Relaxed surfaces of PtO6Al3H2 (P-3m1)

Miller indices refer to the conventional cell with roughly a = 2.8 Å, c = 14.6 Å. A slab's termination, or an adsorbate's site, needn't be the most stable one. Unless it was free, the lattice is the bulk crystal's, which may come from another functional.

A (0001) slab (6 Al, 4 H, 12 O and 2 Pt atoms), relaxed in r2SCAN with the first 10 atoms held:
24
Lattice="2.8395 0 0 0 4.9182 0 0 0 28.885" pbc="T T F"
H 1.42 0.82 11.445
H 0 3.279 11.445
O 1.42 0.82 12.649
O 0 3.279 12.649
Al 0 1.639 13.618
Al 1.42 4.098 13.618
O 0 0 14.569
O 1.42 2.459 14.569
Pt 0 0 16.61
Pt 1.42 2.459 16.61
H 1.42 4.234 7.33
O 0 1.602 8.345
O 1.42 4.111 8.28
Al 1.42 2.391 9.215
Al 0 0.051 9.333
O 0 3.305 10.204
O 1.42 0.792 10.273
O 0 0.026 18.622
O 1.42 2.434 18.686
Al 1.42 0.767 19.549
Al 0 3.346 19.663
O 1.42 4.133 20.538
O 0 1.628 20.604
H 0 1.513 21.556

A (0001) slab (3 Al, 2 H, 6 O and 1 Pt atoms), relaxed in r2SCAN with the first 4 atoms held:
12
Lattice="2.8395 0 0 -1.4198 2.4591 0 0 0 27.6808" pbc="T T F"
H 1.42 0.82 11.445
O 1.42 0.82 12.649
Al 0 1.639 13.618
O 0 0 14.569
H 0 1.639 7.183
O 0 1.639 8.193
Al 0 0 9.221
O 1.42 0.82 10.113
Pt 0 0 16.714
O 0 0 18.648
Al 1.42 0.82 19.831
O 0 1.639 20.561
